Relaxed point defects in SrSiAs2 (I-42d)

Each is one defect in a periodic cell, named by the atoms that it adds and removes. Nearby atoms may have rearranged, and its site needn't be the most stable one. Unless it was free, the lattice is the bulk crystal's, which may come from another functional.

One As vacancy (As23Si12Sr12, charge +3), relaxed in r2SCAN:
47
Lattice="-7.0972 0 8.0878 -7.0972 0 -8.0878 -3.5486 -10.6457 -4.0439" pbc="T T T"
As -12.393 -9.478 -9.237
As -8.63 -4.683 -8.884
Si -10.684 -10.621 -8.131
Sr -7.076 -7.105 -7.623
As -9.508 -8.918 -7.061
Sr -14.181 -10.628 -6.575
Si -10.699 -7.147 -6.052
Sr -7.177 -3.597 -5.972
Sr -7.109 -10.621 -5.794
As -5.499 -0.994 -5.474
As -12.593 -8.311 -5.114
As -5.331 -8.269 -5.024
As -8.933 -5.992 -5.034
Si -14.04 -6.749 -4.265
Sr -10.572 -3.483 -4.103
Sr -3.671 -3.419 -4.098
Si -7.133 -7.128 -4.021
As -12.948 -5.153 -3.106
As -8.321 -8.891 -3.043
As -5.941 -5.368 -3.037
As -8.195 -1.783 -3.016
Sr -10.683 -7.061 -2.011
Si -7.074 -3.596 -2.016
Si -14.135 -3.432 -1.995
Sr -3.497 -6.947 -1.826
As -5.213 -2.456 -1.176
As -12.211 -2.308 -1.216
As -12.557 -9.427 -1.003
As -8.849 -4.726 -0.985
Sr -7.09 -7.121 -0.228
Sr -7.133 -0.109 -0.065
Si -10.698 -10.599 -0.013
Si -10.642 -3.571 -0.028
Si -3.486 -3.591 -0.017
As -4.705 -5.395 0.922
As -9.517 -8.818 1.016
As -2.402 -1.792 1.05
As -11.806 -5.256 1.074
As -9.372 -1.977 1.134
Si -10.707 -7.093 2.044
Si -3.59 -0.003 1.981
Sr -7.049 -3.694 2.163
Si -10.454 -0.357 2.257
As -5.407 -1.137 2.969
As -9.068 -6.059 3.411
As -8.299 -1.699 5.134
Sr -7.092 -0.095 7.952

One As vacancy (As23Si12Sr12, charge +1), relaxed in r2SCAN:
47
Lattice="-7.0972 0 8.0878 -7.0972 0 -8.0878 -3.5486 -10.6457 -4.0439" pbc="T T T"
As -8.67 -4.701 -8.861
Si -10.689 -10.629 -8.159
Sr -7.027 -7.099 -7.734
As -9.533 -8.856 -7.122
Sr -7.068 -10.63 -6.089
Si -10.707 -7.095 -6.051
Sr -7.172 -3.546 -5.985
As -5.403 -1.005 -5.308
As -12.498 -8.326 -5.069
As -8.899 -5.963 -5.055
As -5.372 -8.29 -5.042
Sr -10.684 -3.555 -4.107
Si -7.131 -7.114 -4.008
Si -14.226 -7.246 -3.875
As -13.051 -5.365 -3.099
As -5.921 -5.342 -3.06
As -8.218 -1.843 -3.097
As -8.323 -8.854 -3.008
Sr -10.573 -0.027 -2.355
Si -14.213 -10.49 -2.251
Si -7.134 -10.628 -2.074
Si -14.128 -3.562 -2.014
Si -7.045 -3.58 -2.024
Sr -10.636 -7.029 -1.94
Sr -3.498 -6.936 -1.888
As -5.174 -2.405 -1.252
As -12.242 -2.383 -1.244
As -5.34 -9.451 -1.094
As -12.464 -9.416 -1.068
As -8.744 -4.711 -0.861
Sr -14.113 -0.07 -0.063
Si -10.581 -3.52 -0.022
Si -3.495 -3.537 -0.032
Sr -7.074 -0.084 -0.032
Sr -7.091 -7.146 0.089
As -4.718 -5.286 0.996
As -2.386 -1.736 0.989
As -9.541 -8.929 1.133
As -11.767 -5.251 1.051
As -9.483 -1.768 1.097
Si -10.704 -7.105 2.087
Sr -7.167 -3.671 2.233
As -5.375 -1.153 2.959
As -8.998 -6.068 3.316
Sr -10.759 -3.414 3.869
Si -7.16 -0.015 4.018
As -8.274 -1.826 5.055

One As vacancy (As23Si12Sr12, charge -1), relaxed in r2SCAN:
47
Lattice="-7.0972 0 8.0878 -7.0972 0 -8.0878 -3.5486 -10.6457 -4.0439" pbc="T T T"
As -8.671 -4.651 -8.956
Si -10.673 -10.619 -8.173
Sr -7.046 -7.137 -8.02
As -9.569 -8.755 -7.253
Sr -7.205 -10.572 -6.259
Sr -14.157 -10.548 -6.189
Si -10.763 -7.112 -6.041
Sr -7.024 -3.611 -6.043
As -5.347 -1.086 -5.196
As -5.394 -8.298 -5.1
As -8.913 -5.94 -5.138
As -12.504 -8.26 -4.878
Si -7.169 -7.116 -4.084
Sr -10.51 -3.446 -3.95
Si -14.288 -7.14 -3.521
As -12.995 -5.116 -3.256
As -5.93 -5.313 -3.18
As -8.336 -8.897 -3.088
As -8.172 -1.665 -2.854
Sr -10.756 -7.065 -2.137
Si -7.165 -10.633 -2.034
Si -7.014 -3.562 -2.046
Si -14.06 -3.468 -2
Sr -3.461 -6.954 -1.944
As -12.534 -9.506 -1.219
As -5.368 -9.433 -1.071
As -8.813 -4.755 -1.113
As -5.186 -2.393 -1.125
As -12.202 -2.334 -1.094
Si -10.771 -10.623 -0.046
Si -10.519 -3.591 0.002
Si -3.471 -3.55 0.018
Sr -14.154 -0.095 -0.015
Sr -7.194 -7.126 0.1
Sr -7.218 -0.156 0.148
As -4.719 -5.382 0.842
As -11.761 -5.392 0.866
As -9.577 -8.939 1.114
As -2.386 -1.827 1.205
As -9.447 -2.065 1.394
Si -10.714 -0.031 1.47
Si -10.689 -7.095 2.075
Sr -7.006 -3.713 2.214
As -5.381 -1.147 3.043
As -8.906 -6.025 3.166
Sr -10.612 -3.464 4.039
As -8.265 -1.691 5.233

One As vacancy (As23Si12Sr12, charge +2, atomic moments summing to 0.4 μB), loosely relaxed in r2SCAN:
47
Lattice="-7.0972 0 8.0878 -7.0972 0 -8.0878 -3.5486 -10.6457 -4.0439" pbc="T T T"
As -8.641 -4.674 -8.881
Si -10.683 -10.6 -8.137
Sr -7.056 -7.118 -7.716
As -9.505 -8.889 -7.083
Sr -14.155 -10.595 -6.518
Si -10.715 -7.132 -6.063
Sr -7.182 -3.599 -5.984
Sr -7.105 -10.619 -5.846
As -5.482 -1.036 -5.379
As -8.924 -5.987 -5.064
As -12.542 -8.302 -5.042
As -5.341 -8.266 -5.048
Sr -3.653 -3.389 -4.138
Si -7.136 -7.124 -4.034
Si -14.179 -6.989 -3.993
Sr -10.591 -3.516 -4.034
As -5.937 -5.355 -3.062
As -12.995 -5.214 -3.124
As -8.321 -8.888 -3.044
As -8.198 -1.778 -3.034
Si -7.135 -10.642 -2.058
Sr -10.693 -7.069 -2.057
Si -7.069 -3.586 -2.034
Si -14.11 -3.467 -1.992
Sr -3.47 -6.922 -1.906
As -5.211 -2.442 -1.192
As -12.207 -2.315 -1.203
As -5.301 -9.453 -1.146
As -12.498 -9.439 -1.043
As -8.853 -4.727 -1.026
Sr -7.101 -7.108 -0.179
Si -10.688 -10.626 0.001
Si -10.618 -3.569 -0.024
Si -3.494 -3.577 -0.016
Sr -7.14 -0.107 -0.017
As -4.715 -5.377 0.913
As -9.527 -8.828 1.039
As -11.819 -5.258 1.041
As -2.402 -1.779 1.043
As -9.385 -1.972 1.175
Si -10.707 -7.072 2.047
Si -10.514 -0.219 2.087
Sr -7.044 -3.729 2.24
As -5.375 -1.148 2.998
As -9.045 -5.988 3.302
As -8.283 -1.722 5.148
Sr -7.077 -0.094 7.992

One interstitial As atom (As25Si12Sr12, charge +1), loosely relaxed in r2SCAN:
49
Lattice="-7.0972 0 8.0878 -7.0972 0 -8.0878 -3.5486 -10.6457 -4.0439" pbc="T T T"
As -12.476 -9.406 -9.016
As -8.519 -4.527 -8.667
Si -10.6 -10.576 -8.059
As -9.436 -8.723 -7.108
Sr -7.131 -10.637 -6.322
Si -10.597 -7.022 -5.959
Sr -14.112 -10.609 -5.876
Sr -7.091 -3.62 -5.856
As -5.395 -8.264 -5.201
As -12.365 -8.258 -5.058
As -5.319 -1.122 -5.054
As -8.903 -5.899 -4.835
Sr -10.63 -3.438 -4.11
Si -14.176 -7.14 -4.039
Si -7.083 -7.082 -4.003
As -8.223 -8.928 -3.159
As -15.397 -8.896 -3.065
As -4.092 -8.827 -3.088
As -12.969 -5.395 -3.034
As -5.853 -5.347 -2.985
As -8.185 -1.706 -2.926
Si -14.079 -3.59 -2.066
Si -7.108 -10.615 -2.036
Sr -10.451 -7.056 -2.004
Si -6.989 -3.542 -1.989
Sr -3.441 -6.598 -1.367
As -12.084 -2.517 -1.394
As -12.338 -9.517 -1.202
As -5.101 -2.383 -1.193
As -8.646 -4.733 -0.849
Sr -14.037 -7.128 -0.267
Si -10.544 -3.628 -0.041
Sr -7.029 -0.099 -0.01
Si -3.442 -3.437 0.09
Sr -7.047 -7.066 0.347
As -9.469 -8.972 0.971
As -11.774 -5.351 0.997
As -9.489 -1.82 1.024
As -4.64 -5.175 1.171
As -2.28 -1.727 1.158
Si -10.584 -7.136 1.978
Si -10.655 -0.019 1.966
Sr -7.129 -3.551 2.113
As -5.352 -1.174 2.867
As -8.828 -5.975 3.004
Sr -10.685 -3.575 3.859
Si -7.099 -0.064 3.925
As -8.253 -1.902 4.917
Sr -7.066 -0.538 7.492

One interstitial As atom (As25Si12Sr12, charge +3), loosely relaxed in r2SCAN:
49
Lattice="-7.0972 0 8.0878 -7.0972 0 -8.0878 -3.5486 -10.6457 -4.0439" pbc="T T T"
As -10.349 -10.528 -10.314
As -9.019 -4.684 -9.096
As -12.268 -9.482 -9.048
Sr -7.07 -6.975 -7.836
Si -10.63 -10.63 -7.649
As -9.507 -8.805 -6.703
Sr -7.207 -3.281 -6.317
Sr -7.122 -10.615 -5.993
Si -10.673 -6.931 -5.877
As -12.531 -8.243 -5.095
As -8.742 -5.823 -5.057
As -5.282 -8.214 -4.965
As -5.19 -1.087 -4.811
Si -14.267 -7.075 -3.986
Sr -10.582 -10.46 -3.87
Si -7.028 -7.012 -3.935
Sr -10.876 -3.739 -3.858
Sr -3.682 -3.711 -3.882
As -15.38 -9.226 -3.387
As -8.215 -2.018 -3.375
As -8.176 -8.751 -2.895
As -13.169 -5.57 -2.609
As -5.901 -5.454 -2.621
Sr -3.394 -7.161 -2.361
Si -7.027 -10.606 -2.11
Si -14.333 -3.586 -2.076
Sr -10.56 -0.129 -2.14
Si -7.132 -3.571 -1.984
Sr -10.548 -7.073 -1.81
As -12.396 -9.406 -1.12
As -12.438 -2.472 -1.131
As -5.438 -2.299 -1.002
As -8.875 -4.712 -0.927
Si -10.6 -10.627 -0.225
Si -10.698 -3.566 0.012
Si -3.646 -3.445 0.031
Sr -6.932 -6.967 0.138
As -2.372 -1.529 0.612
As -9.506 -1.666 0.697
As -9.454 -8.799 0.825
As -11.818 -5.177 1.285
As -4.714 -5.065 1.385
Sr -7.257 -3.39 1.899
Si -10.628 -7.086 2
Si -10.529 -0.033 1.977
As -8.859 -5.907 3.012
As -5.197 -1.169 2.973
As -8.282 -1.851 4.714
Sr -7.137 -0.08 7.019

One interstitial As atom (As25Si12Sr12, charge -1), loosely relaxed in r2SCAN:
49
Lattice="-7.0972 0 8.0878 -7.0972 0 -8.0878 -3.5486 -10.6457 -4.0439" pbc="T T T"
As -11.133 -10.202 -9.954
As -8.915 -4.695 -9.097
As -9.333 -8.781 -7.018
Sr -7.049 -2.98 -6.06
Si -10.53 -7.009 -6.008
Sr -14.05 -10.594 -5.887
As -5.382 -8.176 -5.252
As -8.71 -5.769 -5.152
As -12.25 -8.199 -4.955
As -4.695 -1.287 -4.628
Si -7.073 -7.07 -4.068
Sr -10.718 -3.499 -4.094
Si -14.123 -7.15 -3.996
Si -6.604 -0.156 -3.983
Sr -3.536 -3.909 -3.735
As -8.329 -8.91 -3.374
As -8.146 -1.797 -3.152
As -15.392 -8.943 -3.131
As -13.038 -5.385 -2.847
As -5.943 -5.574 -2.681
Sr -10.548 -7.131 -2.237
Si -14.114 -10.622 -2.059
Si -7.313 -10.601 -2.14
Si -7.131 -3.618 -2.065
Si -14.247 -3.54 -2.049
Sr -3.57 -0.05 -1.932
Sr -3.523 -7.328 -1.56
As -12.34 -9.399 -1.186
As -8.987 -4.686 -1.074
As -5.375 -2.474 -1.06
As -12.416 -2.377 -1.109
As -5.962 -9.592 -0.586
Sr -7.047 -0.041 -0.066
Si -10.682 -3.486 0.013
Si -3.609 -3.528 0.025
Sr -14.016 -6.946 0.123
Sr -7.145 -6.897 0.115
As -9.468 -1.632 0.744
As -2.461 -1.66 0.843
As -9.47 -8.867 0.864
As -4.707 -5.235 1.202
As -11.775 -5.083 1.335
Sr -7.286 -3.494 1.879
Si -10.611 -7.058 1.96
As -5.506 -1.214 2.759
As -8.732 -6.003 2.926
Sr -10.651 -10.569 3.337
Si -7.139 -0.009 3.891
As -8.31 -1.813 4.912

One interstitial As atom (As25Si12Sr12, charge -3), loosely relaxed in r2SCAN:
49
Lattice="-7.0972 0 8.0878 -7.0972 0 -8.0878 -3.5486 -10.6457 -4.0439" pbc="T T T"
As -10.706 -10.49 -10.351
As -8.972 -4.702 -9.243
As -12.935 -9.477 -8.224
Sr -7.102 -7.036 -8.054
As -9.397 -8.87 -7.01
Sr -6.864 -2.92 -6.092
Si -10.523 -7.029 -6.02
Sr -14.091 -10.509 -5.633
As -5.45 -8.171 -5.334
As -8.642 -5.739 -5.346
As -12.141 -8.155 -4.758
As -4.824 -1.248 -4.294
Sr -10.542 -3.445 -4.193
Si -7.084 -7.005 -4.134
Si -6.982 -0.013 -4.058
Si -14.12 -7.125 -3.963
As -12.996 -5.175 -3.192
As -8.229 -8.784 -3.09
As -15.527 -9.035 -3.001
As -8.212 -1.737 -3.048
As -5.872 -5.477 -2.846
Sr -10.735 -7.092 -2.07
Si -7.095 -3.582 -2.097
Si -14.227 -3.523 -2.078
Si -7.036 -10.462 -1.873
Sr -3.635 -0.105 -1.709
Sr -3.71 -7.544 -1.554
As -9.064 -4.668 -1.354
As -12.41 -9.478 -1.255
As -12.41 -2.356 -1.115
As -5.479 -2.491 -0.827
Si -10.692 -10.644 -0.195
Sr -7.258 -6.89 -0.149
Si -10.66 -3.522 -0.095
Si -3.592 -3.552 0.072
Sr -7.051 -0.021 0.158
As -9.515 -8.836 0.814
As -4.725 -5.389 1.015
As -9.491 -1.777 0.952
As -2.35 -1.622 0.984
As -11.828 -5.2 1.053
Si -10.661 -7.069 1.901
Sr -7.05 -3.527 2.109
Si -10.726 -0.129 2.149
As -8.693 -6.053 2.747
As -5.377 -1.115 2.8
Sr -10.672 -10.563 3.113
Sr -10.526 -3.901 4.131
As -8.311 -1.785 4.905

One interstitial As atom (As25Si12Sr12, charge -2, atomic moments summing to 0.4 μB), loosely relaxed in r2SCAN:
49
Lattice="-7.0972 0 8.0878 -7.0972 0 -8.0878 -3.5486 -10.6457 -4.0439" pbc="T T T"
As -11.075 -10.282 -10.042
Sr -10.635 -7.403 -9.656
As -8.926 -4.711 -9.091
As -9.34 -8.781 -7.035
Sr -7.036 -2.893 -6.063
Si -10.509 -6.986 -6
Sr -14.063 -10.577 -5.877
As -5.378 -8.166 -5.242
As -8.678 -5.73 -5.157
As -12.243 -8.185 -4.96
As -4.675 -1.293 -4.576
Si -7.068 -7.06 -4.058
Sr -10.734 -3.487 -4.087
Si -14.133 -7.16 -4.012
Si -6.616 -0.151 -4.009
Sr -3.556 -3.943 -3.707
As -8.302 -8.92 -3.358
As -15.404 -8.964 -3.141
As -8.154 -1.764 -3.12
As -13.048 -5.404 -2.846
As -5.963 -5.608 -2.612
Sr -10.54 -7.146 -2.228
Si -7.285 -10.597 -2.097
Si -14.132 -10.631 -2.042
Si -14.254 -3.559 -2.047
Si -7.152 -3.621 -2.048
Sr -3.549 -0.043 -1.924
As -12.353 -9.387 -1.188
As -12.392 -2.374 -1.194
As -5.38 -2.471 -1.069
As -8.996 -4.706 -1.041
As -5.949 -9.586 -0.523
Sr -7.044 -0.05 -0.088
Si -10.707 -3.472 0.003
Si -3.61 -3.517 0.024
Sr -13.999 -6.92 0.163
Sr -7.127 -6.935 0.17
As -9.485 -1.622 0.736
As -9.473 -8.883 0.83
As -2.446 -1.64 0.819
As -4.7 -5.212 1.224
As -11.792 -4.996 1.405
Si -10.64 -7.042 1.91
Sr -7.309 -3.493 1.865
As -5.52 -1.237 2.695
As -8.748 -6.001 2.915
Sr -10.648 -10.572 3.291
Si -7.132 -0.022 3.856
As -8.291 -1.837 4.883

One interstitial Sr atom (As24Si12Sr13, charge +2), loosely relaxed in r2SCAN:
49
Lattice="-7.0972 0 8.0878 -7.0972 0 -8.0878 -3.5486 -10.6457 -4.0439" pbc="T T T"
As -12.229 -9.419 -9.107
Sr -9.194 -8.578 -9.077
As -8.833 -4.826 -8.984
Sr -6.914 -6.967 -7.376
As -9.559 -9.276 -6.337
Sr -7.227 -3.464 -6.053
Si -10.65 -7.146 -5.972
As -5.462 -1.072 -5.237
As -12.431 -8.294 -5.048
As -5.33 -8.228 -4.987
As -8.878 -5.938 -5.037
Si -14.217 -7.11 -4.132
Sr -10.824 -3.627 -4.148
Si -7.099 -7.003 -3.946
Si -7.172 -0.151 -3.812
Sr -10.541 -10.55 -3.666
As -15.318 -9.116 -3.618
As -6.013 -4.969 -3.431
As -8.409 -1.968 -3.196
As -13.081 -5.452 -2.984
As -8.161 -8.645 -2.683
Sr -3.804 -6.654 -2.709
Sr -10.601 -0.043 -2.114
Si -7.03 -10.563 -1.968
Si -14.215 -3.669 -2.036
Si -7.135 -3.52 -2.028
Sr -3.44 -0.165 -1.863
Sr -10.702 -7.035 -1.811
As -12.328 -2.462 -1.28
As -5.404 -2.381 -0.957
As -12.602 -9.453 -0.947
As -8.741 -4.786 -0.919
Si -10.571 -3.538 -0.149
Si -3.596 -3.592 -0.029
Sr -7.103 -7.238 0.186
As -4.68 -5.443 0.936
As -9.44 -1.776 0.91
As -9.596 -8.913 1.022
As -11.746 -5.178 1.021
As -2.459 -1.739 0.961
Sr -7.043 -3.566 1.845
Si -10.65 -0.015 1.844
Si -10.67 -7.068 1.972
As -8.869 -5.904 2.943
As -5.334 -1.08 3.027
Sr -10.619 -3.341 3.573
Si -7.212 -0.023 4.055
As -8.282 -1.886 5.027
Sr -7.097 -0.16 7.908

One interstitial Sr atom (As24Si12Sr13, charge +1, atomic moments summing to 0.4 μB), relaxed in r2SCAN:
49
Lattice="-7.0972 0 8.0878 -7.0972 0 -8.0878 -3.5486 -10.6457 -4.0439" pbc="T T T"
As -12.069 -9.345 -9.253
Sr -8.929 -8.474 -9.091
As -8.875 -4.854 -8.997
Sr -6.927 -6.915 -7.258
As -9.551 -9.228 -6.366
Sr -7.242 -3.424 -5.992
Si -10.661 -7.133 -5.947
As -5.391 -1.099 -5.157
As -12.44 -8.328 -5.063
As -5.349 -8.248 -4.99
As -8.898 -5.935 -4.972
Si -14.234 -7.15 -4.153
Sr -10.829 -3.632 -4.072
Si -7.11 -7.025 -3.9
Si -7.123 -0.061 -3.88
Sr -10.49 -10.574 -3.68
As -15.347 -9.176 -3.695
As -6.004 -5.01 -3.354
As -8.377 -1.899 -3.235
As -13.108 -5.493 -2.961
Sr -3.773 -6.764 -2.755
As -8.153 -8.679 -2.643
Sr -10.655 -0.054 -2.197
Si -14.238 -3.692 -2.023
Si -7.151 -3.485 -2.038
Sr -3.451 -0.186 -1.987
Si -6.965 -10.578 -1.905
Sr -10.733 -7.09 -1.764
As -12.357 -2.464 -1.259
As -8.78 -4.758 -0.963
As -5.409 -2.376 -0.948
As -12.785 -9.411 -0.838
Si -10.58 -3.513 -0.131
Si -3.607 -3.594 -0.013
Sr -7.065 -7.224 0.117
As -9.639 -8.925 0.937
As -9.427 -1.762 0.919
As -2.45 -1.724 0.899
As -4.695 -5.385 1.048
As -11.751 -5.138 1.055
Si -10.674 -0.024 1.832
Si -10.691 -7.093 1.938
Sr -7.052 -3.532 1.91
As -8.859 -5.94 2.882
As -5.309 -1.064 3.037
Sr -10.616 -3.409 3.622
Si -7.261 -0.046 3.955
As -8.284 -1.92 5.013
Sr -7.15 -0.156 7.909

One interstitial Si atom (As24Si13Sr12, charge +4), relaxed in r2SCAN:
49
Lattice="-7.0972 0 8.0878 -7.0972 0 -8.0878 -3.5486 -10.6457 -4.0439" pbc="T T T"
As -8.968 -4.703 -9.081
Si -10.5 -10.507 -8.265
As -9.536 -8.589 -7.42
Sr -7.013 -3.51 -6.456
Sr -7.225 -10.5 -6.37
Si -10.596 -6.967 -6.078
Sr -14.178 -10.567 -5.728
As -8.674 -5.822 -5.301
As -5.299 -1.209 -5.095
As -5.283 -8.295 -5.046
As -12.286 -8.214 -5.045
Si -9.674 -1.07 -4.707
Si -7.021 -7.014 -4.153
Si -14.139 -7.187 -4.013
Sr -3.645 -3.671 -3.911
Sr -10.651 -3.934 -3.766
As -8.45 -8.812 -3.635
As -15.302 -9.03 -3.131
As -8.113 -1.587 -2.953
As -13.081 -5.477 -2.808
As -5.933 -5.539 -2.714
Si -7.338 -10.409 -2.478
Sr -3.398 -7.214 -2.192
Si -14.25 -3.602 -1.983
Si -7.067 -3.648 -1.984
Sr -10.532 -7.227 -1.82
As -12.334 -9.576 -1.114
As -5.567 -9.494 -1.051
As -12.36 -2.464 -1.13
As -5.305 -2.316 -1.119
As -8.885 -4.739 -1.039
Sr -14.077 -7.033 -0.087
Si -10.649 -3.615 0.019
Si -3.634 -3.546 0.047
Sr -7.217 -0.061 0.079
Sr -6.975 -6.913 0.319
As -9.386 -8.877 0.971
As -9.452 -1.888 1.014
As -2.413 -1.673 1.008
As -11.762 -5.345 1.144
As -4.72 -5.067 1.399
Si -10.587 -0.105 1.983
Si -10.582 -7.153 2.053
Sr -7.159 -3.498 2.408
As -5.097 -1.157 3.042
As -8.82 -6 3.069
Si -7.043 -0.02 4.1
As -8.259 -1.776 5.108
Sr -7.057 -0.034 7.775

One interstitial Si atom (As24Si13Sr12, charge +3, atomic moments summing to 0.5 μB), relaxed in r2SCAN:
49
Lattice="-7.0972 0 8.0878 -7.0972 0 -8.0878 -3.5486 -10.6457 -4.0439" pbc="T T T"
As -8.948 -4.713 -9.072
As -12.723 -9.61 -8.946
Si -10.485 -10.533 -8.185
As -9.515 -8.564 -7.436
Sr -7.226 -10.512 -6.376
Sr -7.049 -3.416 -6.444
Si -10.563 -6.945 -6.056
Sr -14.128 -10.568 -5.849
As -8.675 -5.766 -5.23
As -5.293 -8.263 -5.071
As -5.273 -1.203 -5.058
As -12.237 -8.22 -5.003
Si -9.664 -1.262 -4.742
Si -7.016 -6.994 -4.123
Si -14.132 -7.214 -4.009
Sr -3.662 -3.697 -3.869
Sr -10.726 -3.901 -3.697
As -8.409 -8.819 -3.642
As -15.334 -9.09 -3.268
As -8.038 -1.628 -2.893
As -13.105 -5.538 -2.73
As -5.916 -5.585 -2.63
Si -7.351 -10.403 -2.414
Sr -3.375 -7.283 -2.189
Si -14.248 -3.606 -2.009
Si -7.035 -3.65 -1.956
Sr -10.528 -7.25 -1.9
As -12.44 -9.51 -1.08
As -12.362 -2.46 -1.134
As -5.266 -2.343 -1.109
As -8.877 -4.742 -1.002
Si -10.646 -3.588 0.034
Sr -14.035 -6.97 0.071
Si -3.589 -3.522 0.063
Sr -7.158 -0.098 0.115
Sr -6.948 -6.919 0.345
As -9.424 -8.865 0.875
As -2.395 -1.583 0.903
As -9.464 -1.834 0.982
As -11.743 -5.245 1.266
As -4.686 -5.032 1.441
Si -10.576 -7.138 2.025
Si -10.625 -0.077 1.956
Sr -7.214 -3.5 2.31
As -5.271 -1.154 2.876
As -8.799 -6.011 3.059
Si -7.101 -0.009 3.976
As -8.262 -1.797 5.033
Sr -7.058 -0.018 7.566

As in place of one Sr atom (As25Si12Sr11, charge +1), loosely relaxed in r2SCAN:
48
Lattice="-7.0972 0 8.0878 -7.0972 0 -8.0878 -3.5486 -10.6457 -4.0439" pbc="T T T"
As -8.963 -4.698 -9.216
As -9.504 -8.803 -7.218
Sr -7.044 -3.373 -6.17
Si -10.585 -7.038 -6.105
As -12.497 -8.219 -5.343
As -8.695 -5.944 -5.194
As -5.241 -8.3 -5.033
As -5.198 -1.178 -4.836
Sr -10.816 -10.603 -4.251
Si -14.155 -7.142 -4.06
Si -7.07 -0.012 -4.098
Si -7.077 -7.12 -3.974
Sr -3.568 -3.652 -3.997
Sr -10.613 -3.717 -3.882
As -4.292 -10.179 -3.64
As -8.331 -8.963 -3.225
As -15.383 -8.953 -3.147
As -8.338 -1.683 -3.025
As -13.015 -5.441 -2.867
As -5.957 -5.405 -2.791
Sr -3.406 -7.099 -2.175
Sr -3.547 -0.006 -2.083
Si -14.224 -3.57 -2.043
Si -7.157 -3.487 -2.022
Sr -10.533 -7.155 -1.847
Sr -10.995 -0.067 -1.743
As -5.187 -9.515 -1.401
As -12.351 -9.529 -1.253
As -8.899 -4.693 -1.022
As -5.369 -2.33 -1.023
As -12.6 -2.458 -0.793
Sr -14.188 -7.071 -0.186
Si -3.565 -3.49 -0.082
Si -10.733 -3.631 0.027
Sr -6.931 -6.957 0.075
As -9.423 -8.81 0.79
As -2.376 -1.626 0.934
As -9.555 -1.821 0.972
As -11.829 -5.426 1.113
As -4.607 -5.086 1.278
Si -10.492 -7.142 2.002
Si -10.688 -0.053 1.995
Si -3.683 0 1.993
Sr -7.109 -3.378 2.094
As -8.775 -5.92 2.991
As -5.183 -1.188 3.274
Si -7.111 -0.013 3.999
As -8.269 -1.836 4.936

As in place of one Sr atom (As25Si12Sr11, charge -3), loosely relaxed in r2SCAN:
48
Lattice="-7.0972 0 8.0878 -7.0972 0 -8.0878 -3.5486 -10.6457 -4.0439" pbc="T T T"
As -9.033 -4.826 -9.288
As -12.681 -9.645 -8.465
As -9.394 -8.936 -6.879
Sr -6.998 -3.175 -6.24
Si -10.595 -7.093 -5.978
Sr -14.308 -10.576 -5.81
As -5.501 -8.08 -5.387
As -8.729 -5.755 -5.365
As -12.228 -8.255 -4.765
As -5.127 -1.142 -4.787
Sr -10.642 -3.497 -4.259
Si -7.152 -6.947 -4.122
Si -14.127 -7.102 -3.988
Sr -3.557 -3.816 -4.007
Si -7.029 -0.029 -3.907
As -4.648 -9.624 -3.742
As -8.214 -1.865 -3.079
As -15.373 -8.857 -3.032
As -8.226 -8.704 -3.01
As -13.008 -5.282 -2.983
As -5.877 -5.502 -2.818
Si -6.598 -10.298 -2.399
Si -7.077 -3.63 -2.053
Sr -10.713 -7.136 -1.955
Si -14.293 -3.567 -2.033
Sr -3.233 -0.201 -1.809
Sr -3.644 -7.52 -1.627
As -9.024 -4.695 -1.227
As -12.355 -9.55 -1.118
As -5.343 -2.487 -0.996
As -12.621 -2.312 -0.925
Sr -14.219 -7.123 -0.072
Sr -7.227 -7.028 -0.148
Si -10.76 -3.518 -0.133
Si -3.621 -3.7 0.045
Sr -6.951 -0.036 0.137
As -9.509 -8.884 0.832
As -9.535 -1.749 0.849
As -2.411 -1.873 0.869
As -11.805 -5.283 1.045
As -4.803 -5.452 1.067
Si -10.56 -7.104 1.914
Sr -7.107 -3.434 2.034
Si -10.639 0 2.007
As -5.244 -1.036 2.744
As -8.682 -5.991 2.787
Si -7.058 -0.143 3.911
As -8.29 -1.967 4.766

As in place of one Sr atom (As25Si12Sr11, charge -2, atomic moments summing to 0.5 μB), loosely relaxed in r2SCAN:
48
Lattice="-7.0972 0 8.0878 -7.0972 0 -8.0878 -3.5486 -10.6457 -4.0439" pbc="T T T"
As -9.022 -4.801 -9.334
As -12.625 -9.589 -8.596
As -9.406 -8.914 -6.959
Sr -6.981 -3.179 -6.223
Si -10.577 -7.096 -6.003
Sr -14.287 -10.574 -5.842
As -8.684 -5.794 -5.398
As -5.406 -8.136 -5.263
As -12.223 -8.257 -4.807
As -5.121 -1.152 -4.773
Sr -10.602 -3.56 -4.245
Si -7.154 -6.977 -4.103
Si -14.105 -7.108 -4.001
Si -7.033 -0.029 -3.947
As -4.781 -9.727 -3.574
As -15.366 -8.879 -3.087
As -8.237 -1.826 -3.072
As -8.272 -8.71 -3.009
As -12.998 -5.288 -2.975
As -5.896 -5.454 -2.863
Si -6.852 -10.459 -2.281
Si -7.105 -3.597 -2.054
Si -14.259 -3.549 -2.037
Sr -10.723 -7.137 -1.927
Sr -3.328 -0.195 -1.886
Sr -3.573 -7.433 -1.726
As -9.024 -4.693 -1.23
As -12.391 -9.524 -1.083
As -5.368 -2.473 -0.983
As -12.599 -2.309 -0.901
Sr -7.198 -7.014 -0.152
Sr -14.218 -7.072 -0.065
Si -10.751 -3.53 -0.109
Si -3.618 -3.7 -0.009
Sr -6.992 -0.03 0.129
As -9.487 -8.868 0.851
As -2.441 -1.904 0.904
As -9.531 -1.765 0.888
As -4.77 -5.431 1.065
As -11.796 -5.308 1.069
Si -10.522 -7.099 1.956
Sr -7.079 -3.437 2.013
Si -10.652 -0.003 2.011
As -8.645 -5.976 2.789
As -5.24 -1.061 2.803
Si -7.062 -0.078 3.931
Sr -10.619 -3.799 4.023
As -8.249 -1.933 4.774
